Relaxed structures: Pm-3m Ti3InN(110) on R-3m KLuS2(10-14)

4 cells of Ti3InN(110) on 3 of KLuS2(10-14), with [001] along [20-2-1]; the film is strained by +2.4% and −0.3% in the plane and −1.2% along its normal. The learned potential PET-MAD placed the film on the substrate, for up to three pairs of terminations. DFT then relaxed up to 6 Å on each side of the interface, with the rest of the substrate held and the rest of the film rigid, and the same atoms of each slab alone.

The interface (16 In, 21 K, 21 Lu, 16 N, 42 S and 48 Ti atoms), relaxed in r2SCAN+rVV10:
164
Lattice="0 8.5538 0 -11.7845 0 0 0 0 43.2" pbc="T T F"
S -9.817 0.157 6.633
S -5.889 0.157 6.633
S -1.961 0.157 6.633
K -11.777 6.213 6.634
K -7.849 6.213 6.634
K -3.921 6.213 6.634
S -9.817 3.73 7.011
S -5.889 3.73 7.011
S -1.961 3.73 7.011
Lu -7.856 1.848 7.054
Lu -3.927 1.848 7.054
Lu 0.001 1.848 7.054
S -11.783 1.951 9.63
S -7.854 1.951 9.63
S -3.926 1.951 9.63
Lu -9.82 3.833 9.696
Lu -5.892 3.833 9.696
Lu -1.964 3.833 9.696
K -9.818 8.043 9.69
K -5.889 8.043 9.69
K -1.961 8.043 9.69
S -7.855 5.646 9.879
S -3.927 5.646 9.879
S 0.001 5.646 9.879
S -9.82 3.783 12.407
S -5.892 3.783 12.407
S -1.964 3.783 12.407
K -7.856 1.338 12.599
K -3.928 1.338 12.599
K 0 1.338 12.599
Lu -7.856 5.615 12.599
Lu -3.928 5.615 12.599
Lu 0 5.615 12.599
S -9.82 7.447 12.791
S -5.892 7.447 12.791
S -1.964 7.447 12.791
S -7.856 5.587 15.291
S -3.928 5.587 15.291
S 0 5.587 15.291
K -9.82 3.142 15.483
K -5.892 3.142 15.483
K -1.964 3.142 15.483
Lu -9.82 7.419 15.483
Lu -5.892 7.419 15.483
Lu -1.964 7.419 15.483
S -7.856 0.697 15.675
S -3.928 0.697 15.675
S 0 0.697 15.675
S -9.82 7.391 18.175
S -5.892 7.391 18.175
S -1.964 7.391 18.175
Lu -7.856 0.669 18.367
Lu -3.928 0.669 18.367
Lu 0 0.669 18.367
K -7.856 4.946 18.367
K -3.928 4.946 18.367
K 0 4.946 18.367
S -9.82 2.501 18.559
S -5.892 2.501 18.559
S -1.964 2.501 18.559
S -11.767 0.632 21.037
S -7.83 0.635 21.036
S -3.918 0.641 21.028
K -9.794 6.696 21.105
Lu -5.901 2.459 21.236
K -1.916 6.72 21.242
Lu -1.915 2.45 21.252
Lu -9.795 2.503 21.257
K -5.898 6.713 21.275
S -3.903 4.253 21.449
S -7.784 4.262 21.514
S -0.018 4.268 21.51
S -9.781 2.393 23.875
K -3.888 8.523 23.89
S -9.769 6.113 23.965
K -11.725 8.538 24.003
K -7.789 8.534 23.994
Lu -3.855 4.293 24.063
S -2.003 2.374 24.161
S -5.744 2.406 24.272
Lu -11.707 4.261 24.292
Lu -7.868 4.263 24.35
S -2.015 6.156 24.36
S -5.723 6.116 24.455
Ti -3.808 2.105 26.257
Ti -9.698 2.206 26.264
Ti -9.72 6.326 26.281
Ti -3.807 6.416 26.306
Ti -6.883 2.12 26.546
Ti -1.073 2.125 26.462
Ti -1.009 6.417 26.537
Ti -6.893 6.412 26.605
In -11.314 0.013 27.632
In -11.359 4.246 27.595
Ti -8.366 4.265 27.669
In -5.43 4.253 27.71
In -5.429 8.55 27.684
N -8.412 2.111 27.836
N -2.515 2.118 27.809
Ti -2.554 4.261 27.827
N -2.502 6.412 27.826
Ti -2.523 8.546 27.84
N -8.433 6.426 27.869
Ti -8.404 8.548 27.872
Ti -4.056 2.128 29.186
Ti -9.961 2.18 29.182
Ti -9.981 6.349 29.182
Ti -4.065 6.399 29.176
Ti -1.085 2.148 29.293
Ti -6.971 2.156 29.319
Ti -6.976 6.372 29.335
Ti -1.092 6.388 29.315
N -11.337 2.13 30.703
N -5.437 2.125 30.713
Ti -11.387 4.266 30.682
In -8.427 4.266 30.683
Ti -5.466 4.264 30.697
In -2.531 4.265 30.703
N -11.339 6.41 30.709
N -5.435 6.409 30.715
Ti -11.364 8.549 30.653
In -8.418 8.546 30.706
Ti -5.47 8.545 30.681
In -2.519 8.546 30.698
Ti -9.833 2.129 32.144
Ti -3.941 2.129 32.144
Ti -9.833 6.406 32.144
Ti -3.941 6.406 32.144
Ti -6.914 2.129 32.151
Ti -1.022 2.129 32.151
Ti -6.914 6.406 32.151
Ti -1.022 6.406 32.151
N -8.378 2.132 33.616
N -2.486 2.132 33.616
In -11.322 4.272 33.604
Ti -8.376 4.27 33.623
In -5.43 4.272 33.604
Ti -2.484 4.27 33.623
N -8.378 6.409 33.616
N -2.486 6.409 33.616
In -11.322 8.549 33.604
Ti -8.376 8.547 33.623
In -5.43 8.549 33.604
Ti -2.484 8.547 33.623
Ti -9.799 2.125 35.142
Ti -6.964 2.128 35.141
Ti -3.907 2.125 35.142
Ti -1.072 2.128 35.141
Ti -9.799 6.402 35.142
Ti -6.964 6.404 35.141
Ti -3.907 6.402 35.142
Ti -1.072 6.404 35.141
N -11.328 2.131 36.349
N -5.435 2.131 36.349
N -11.328 6.407 36.349
N -5.435 6.407 36.349
In -8.377 4.264 36.457
In -2.485 4.264 36.457
In -8.377 8.541 36.457
In -2.485 8.541 36.457
Ti -11.331 4.263 36.569
Ti -5.438 4.263 36.569
Ti -11.331 8.54 36.569
Ti -5.438 8.54 36.569

The strained slab of Pm-3m Ti3InN(110) alone (16 In, 16 N and 48 Ti atoms), relaxed in r2SCAN+rVV10:
80
Lattice="0 8.5538 0 -11.7845 0 0 0 0 24" pbc="T T F"
Ti -9.636 2.12 6.908
Ti -6.989 2.12 6.904
Ti -3.744 2.12 6.908
Ti -1.097 2.12 6.904
Ti -9.636 6.397 6.908
Ti -6.989 6.397 6.904
Ti -3.744 6.397 6.908
Ti -1.097 6.397 6.904
In -11.258 4.258 8.092
In -5.366 4.258 8.092
In -11.258 8.535 8.092
In -5.365 8.535 8.092
Ti -8.311 4.258 8.33
Ti -2.418 4.258 8.33
Ti -8.311 8.535 8.33
Ti -2.418 8.535 8.33
N -8.311 2.119 8.363
N -2.419 2.119 8.363
N -8.311 6.396 8.363
N -2.419 6.396 8.363
Ti -9.812 2.119 9.73
Ti -6.81 2.119 9.729
Ti -3.92 2.119 9.73
Ti -0.918 2.119 9.729
Ti -9.812 6.396 9.73
Ti -6.81 6.396 9.729
Ti -3.92 6.396 9.73
Ti -0.918 6.396 9.729
Ti -11.255 4.258 11.135
Ti -5.363 4.258 11.135
Ti -11.255 8.535 11.135
Ti -5.363 8.535 11.135
N -11.259 2.12 11.208
N -5.366 2.12 11.208
In -8.31 4.258 11.194
In -2.418 4.258 11.194
N -11.259 6.397 11.208
N -5.366 6.397 11.208
In -8.31 8.534 11.194
In -2.418 8.534 11.194
Ti -9.769 2.118 12.636
Ti -6.85 2.118 12.643
Ti -3.877 2.118 12.636
Ti -0.958 2.118 12.643
Ti -9.769 6.395 12.636
Ti -6.85 6.395 12.643
Ti -3.877 6.395 12.636
Ti -0.958 6.395 12.643
N -8.314 2.122 14.108
N -2.422 2.122 14.108
In -11.258 4.261 14.096
Ti -8.312 4.259 14.115
In -5.366 4.261 14.096
Ti -2.42 4.259 14.115
N -8.314 6.398 14.108
N -2.422 6.398 14.108
In -11.258 8.538 14.096
Ti -8.312 8.536 14.115
In -5.366 8.538 14.096
Ti -2.42 8.536 14.115
Ti -9.735 2.114 15.634
Ti -6.9 2.117 15.633
Ti -3.843 2.114 15.634
Ti -1.008 2.117 15.633
Ti -9.735 6.391 15.634
Ti -6.9 6.394 15.633
Ti -3.843 6.391 15.634
Ti -1.008 6.394 15.633
N -11.264 2.119 16.841
N -5.371 2.119 16.841
N -11.264 6.396 16.841
N -5.371 6.396 16.841
In -8.313 4.253 16.949
In -2.421 4.253 16.949
In -8.313 8.53 16.949
In -2.421 8.53 16.949
Ti -11.266 4.252 17.061
Ti -5.374 4.252 17.061
Ti -11.266 8.529 17.061
Ti -5.374 8.529 17.061

The interface (16 In, 21 K, 21 Lu, 16 N, 42 S and 48 Ti atoms), relaxed in r2SCAN+rVV10:
164
Lattice="0 8.5538 0 -11.7845 0 0 0 0 44.8" pbc="T T F"
S -9.817 0.157 7.029
S -5.889 0.157 7.029
S -1.961 0.157 7.029
K -11.777 6.213 7.03
K -7.849 6.213 7.03
K -3.921 6.213 7.03
S -9.817 3.73 7.407
S -5.889 3.73 7.407
S -1.961 3.73 7.407
Lu -7.856 1.848 7.45
Lu -3.927 1.848 7.45
Lu 0.001 1.848 7.45
S -11.783 1.951 10.026
S -7.854 1.951 10.026
S -3.926 1.951 10.026
Lu -9.82 3.833 10.092
Lu -5.892 3.833 10.092
Lu -1.964 3.833 10.092
K -9.818 8.043 10.086
K -5.889 8.043 10.086
K -1.961 8.043 10.086
S -7.855 5.646 10.275
S -3.927 5.646 10.275
S 0.001 5.646 10.275
S -9.82 3.783 12.803
S -5.892 3.783 12.803
S -1.964 3.783 12.803
K -7.856 1.338 12.994
K -3.928 1.338 12.994
K 0 1.338 12.994
Lu -7.856 5.615 12.994
Lu -3.928 5.615 12.994
Lu 0 5.615 12.994
S -9.82 7.447 13.186
S -5.892 7.447 13.186
S -1.964 7.447 13.186
S -7.856 5.587 15.687
S -3.928 5.587 15.687
S 0 5.587 15.687
K -9.82 3.142 15.879
K -5.892 3.142 15.879
K -1.964 3.142 15.879
Lu -9.82 7.419 15.879
Lu -5.892 7.419 15.879
Lu -1.964 7.419 15.879
S -7.856 0.697 16.071
S -3.928 0.697 16.071
S 0 0.697 16.071
S -9.82 7.391 18.571
S -5.892 7.391 18.571
S -1.964 7.391 18.571
Lu -7.856 0.669 18.763
Lu -3.928 0.669 18.763
Lu 0 0.669 18.763
K -7.856 4.946 18.763
K -3.928 4.946 18.763
K 0 4.946 18.763
S -9.82 2.501 18.955
S -5.892 2.501 18.955
S -1.964 2.501 18.955
S -0.004 0.642 21.396
S -7.866 0.643 21.477
S -3.934 0.644 21.46
Lu -9.813 2.466 21.649
Lu -1.975 2.455 21.645
K -9.793 6.735 21.633
K -5.912 6.746 21.561
K -1.994 6.742 21.643
Lu -5.912 2.475 21.664
S -0.014 4.289 21.707
S -7.879 4.267 21.94
S -3.92 4.279 21.898
K -0.028 8.54 24.233
Lu -0.025 4.339 24.302
S -9.955 2.461 24.422
S -5.893 2.459 24.358
S -1.877 2.458 24.415
S -5.898 6.134 24.458
K -3.802 0.031 24.562
Lu -3.859 4.318 24.567
K -8.027 0.038 24.663
Lu -7.958 4.335 24.702
S -9.969 6.144 24.722
S -1.868 6.094 24.802
Ti -11.753 2.158 26.683
Ti -11.771 6.457 26.706
Ti -5.913 2.232 26.776
Ti -5.87 6.399 26.809
In -10.308 0.038 27.909
In -4.426 0.046 27.934
N -1.419 2.188 27.913
In -10.28 4.302 27.881
In -4.385 4.302 27.881
Ti -1.47 4.337 27.874
Ti -1.456 0.04 28.013
N -7.332 2.159 28.009
Ti -7.399 4.3 28.044
N -7.343 6.45 27.985
N -1.42 6.458 27.987
Ti -7.357 0.029 28.127
Ti -8.859 2.168 29.299
Ti -2.917 2.187 29.251
Ti -2.941 6.445 29.276
Ti -8.845 6.455 29.308
Ti -11.751 2.209 29.501
Ti -11.727 6.418 29.514
Ti -5.854 2.191 29.572
Ti -5.875 6.445 29.581
Ti -10.201 0.045 30.889
In -7.266 0.045 30.922
Ti -4.304 0.043 30.897
In -1.364 0.042 30.872
N -10.172 2.186 30.883
N -4.24 2.181 30.87
Ti -10.175 4.317 30.885
In -7.266 4.315 30.903
Ti -4.307 4.312 30.887
In -1.376 4.318 30.856
N -10.161 6.455 30.889
N -4.255 6.45 30.877
Ti -8.661 2.181 32.349
Ti -2.769 2.181 32.349
Ti -8.661 6.458 32.349
Ti -2.769 6.458 32.349
Ti -11.614 2.185 32.356
Ti -5.722 2.185 32.356
Ti -11.614 6.462 32.356
Ti -5.722 6.462 32.356
In -10.183 0.047 33.789
Ti -7.227 0.05 33.789
In -4.291 0.047 33.789
Ti -1.335 0.05 33.789
N -7.182 2.188 33.801
N -1.29 2.188 33.801
In -10.183 4.324 33.789
Ti -7.227 4.327 33.789
In -4.291 4.324 33.789
Ti -1.335 4.327 33.789
N -7.182 6.465 33.801
N -1.29 6.465 33.801
Ti -8.744 2.184 35.169
Ti -2.852 2.184 35.169
Ti -8.744 6.461 35.169
Ti -2.852 6.461 35.169
Ti -11.727 2.184 35.381
Ti -5.835 2.184 35.381
Ti -11.727 6.461 35.381
Ti -5.835 6.461 35.381
Ti -10.267 0.044 36.665
In -7.292 0.044 36.717
Ti -4.375 0.044 36.665
In -1.4 0.044 36.717
N -10.238 2.179 36.722
N -4.346 2.179 36.722
Ti -10.267 4.321 36.665
In -7.292 4.321 36.717
Ti -4.375 4.321 36.665
In -1.4 4.321 36.717
N -10.238 6.456 36.722
N -4.346 6.456 36.722
Ti -8.721 2.179 37.804
Ti -2.829 2.179 37.804
Ti -8.721 6.456 37.804
Ti -2.829 6.456 37.804

The strained slab of Pm-3m Ti3InN(110) alone (16 In, 16 N and 48 Ti atoms), relaxed in r2SCAN+rVV10:
80
Lattice="0 8.5538 0 -11.7845 0 0 0 0 24" pbc="T T F"
Ti -5.916 2.175 6.478
Ti -0.023 2.175 6.478
Ti -5.916 6.451 6.478
Ti -0.024 6.451 6.478
In -10.37 0.036 7.559
In -4.477 0.036 7.559
N -7.404 2.175 7.583
N -1.511 2.175 7.583
In -10.37 4.313 7.559
In -4.477 4.313 7.56
N -7.404 6.452 7.583
N -1.512 6.452 7.583
Ti -7.458 0.036 7.683
Ti -1.566 0.036 7.682
Ti -7.458 4.313 7.683
Ti -1.566 4.313 7.683
Ti -8.902 2.174 8.919
Ti -3.009 2.174 8.919
Ti -8.902 6.451 8.919
Ti -3.01 6.451 8.919
Ti -5.922 2.175 9.169
Ti -0.029 2.175 9.169
Ti -5.922 6.452 9.17
Ti -0.029 6.452 9.17
Ti -10.232 0.035 10.54
In -7.311 0.037 10.533
Ti -4.339 0.036 10.54
In -1.418 0.037 10.533
N -10.211 2.174 10.525
N -4.318 2.174 10.525
Ti -10.232 4.312 10.54
In -7.311 4.314 10.533
Ti -4.339 4.312 10.54
In -1.418 4.314 10.533
N -10.211 6.451 10.525
N -4.319 6.451 10.525
Ti -11.662 2.177 12.006
Ti -8.708 2.174 11.999
Ti -5.77 2.177 12.006
Ti -2.816 2.174 11.999
Ti -11.662 6.454 12.006
Ti -8.708 6.45 11.999
Ti -5.77 6.454 12.006
Ti -2.816 6.45 11.999
In -10.23 0.04 13.439
Ti -7.274 0.042 13.439
In -4.338 0.04 13.439
Ti -1.382 0.042 13.439
In -10.23 4.316 13.439
Ti -7.274 4.319 13.439
In -4.338 4.316 13.439
Ti -1.382 4.319 13.439
N -7.23 2.18 13.451
N -1.337 2.18 13.451
N -7.23 6.457 13.451
N -1.337 6.457 13.451
Ti -8.791 2.177 14.819
Ti -2.899 2.177 14.819
Ti -8.791 6.454 14.819
Ti -2.899 6.454 14.819
Ti -11.775 2.177 15.031
Ti -5.882 2.177 15.031
Ti -11.775 6.454 15.031
Ti -5.882 6.454 15.031
Ti -10.314 0.036 16.315
Ti -4.422 0.036 16.315
Ti -10.314 4.313 16.315
Ti -4.422 4.313 16.315
In -7.339 0.036 16.367
In -1.447 0.036 16.367
N -10.286 2.171 16.372
N -4.393 2.171 16.372
In -7.339 4.313 16.367
In -1.447 4.313 16.367
N -10.286 6.448 16.372
N -4.393 6.448 16.372
Ti -8.768 2.171 17.454
Ti -2.876 2.171 17.454
Ti -8.768 6.448 17.454
Ti -2.876 6.448 17.454

The strained slab of Pm-3m Ti3InN(110) alone (16 In, 16 N and 48 Ti atoms), relaxed in r2SCAN+rVV10:
80
Lattice="0 8.5538 0 -11.7845 0 0 0 0 24" pbc="T T F"
Ti -3.117 2.167 6.829
Ti -9.009 6.294 6.825
In -6.103 2.104 6.967
In -0.129 2.104 6.97
Ti -9.007 2.334 6.977
N -3.116 4.199 6.976
N -9.008 4.264 6.976
Ti -3.115 6.129 6.975
In -6.022 6.359 6.959
In -0.21 6.358 6.957
N -3.116 0.183 7.149
N -9.008 8.278 7.149
Ti -10.516 8.468 8.35
Ti -7.5 8.468 8.35
Ti -4.624 8.544 8.35
Ti -1.608 8.544 8.35
Ti -1.61 4.149 8.376
Ti -4.622 4.15 8.376
Ti -10.515 4.316 8.375
Ti -7.501 4.316 8.375
In -9.008 2.105 9.849
In -3.116 6.357 9.849
Ti -6.091 2.087 9.937
In -3.116 2.102 9.866
Ti -0.141 2.087 9.937
N -6.062 4.231 9.872
N -0.17 4.231 9.871
In -9.008 6.36 9.866
Ti -6.033 6.375 9.939
Ti -0.199 6.375 9.939
N -6.062 8.508 9.858
N -0.17 8.508 9.858
Ti -10.489 4.245 11.364
Ti -7.528 4.245 11.364
Ti -4.596 4.217 11.364
Ti -1.636 4.217 11.364
Ti -10.489 8.501 11.35
Ti -7.527 8.502 11.351
Ti -4.597 8.516 11.351
Ti -1.635 8.515 11.351
Ti -9.004 2.094 12.802
In -6.059 2.093 12.816
Ti -3.112 2.094 12.802
In -0.166 2.093 12.816
N -9.011 4.232 12.806
N -3.118 4.232 12.806
Ti -9.004 6.37 12.802
In -6.059 6.37 12.816
Ti -3.112 6.37 12.802
In -0.166 6.37 12.816
N -9.011 8.509 12.806
N -3.118 8.509 12.806
Ti -7.552 4.23 14.245
Ti -1.66 4.23 14.245
Ti -7.552 8.507 14.245
Ti -1.66 8.507 14.245
Ti -10.46 4.231 14.253
Ti -4.568 4.231 14.253
Ti -10.46 8.508 14.253
Ti -4.568 8.508 14.253
N -6.062 4.229 15.597
N -0.17 4.229 15.597
N -6.062 8.507 15.597
N -0.17 8.507 15.597
In -9.002 2.092 15.83
Ti -6.054 2.091 15.768
In -3.11 2.092 15.83
Ti -0.162 2.091 15.768
In -9.002 6.369 15.83
Ti -6.054 6.368 15.768
In -3.11 6.369 15.83
Ti -0.162 6.368 15.768
Ti -10.616 4.23 17.081
Ti -7.394 4.234 17.073
Ti -4.724 4.23 17.081
Ti -1.502 4.234 17.073
Ti -10.616 8.507 17.081
Ti -7.394 8.511 17.073
Ti -4.724 8.507 17.081
Ti -1.502 8.511 17.073
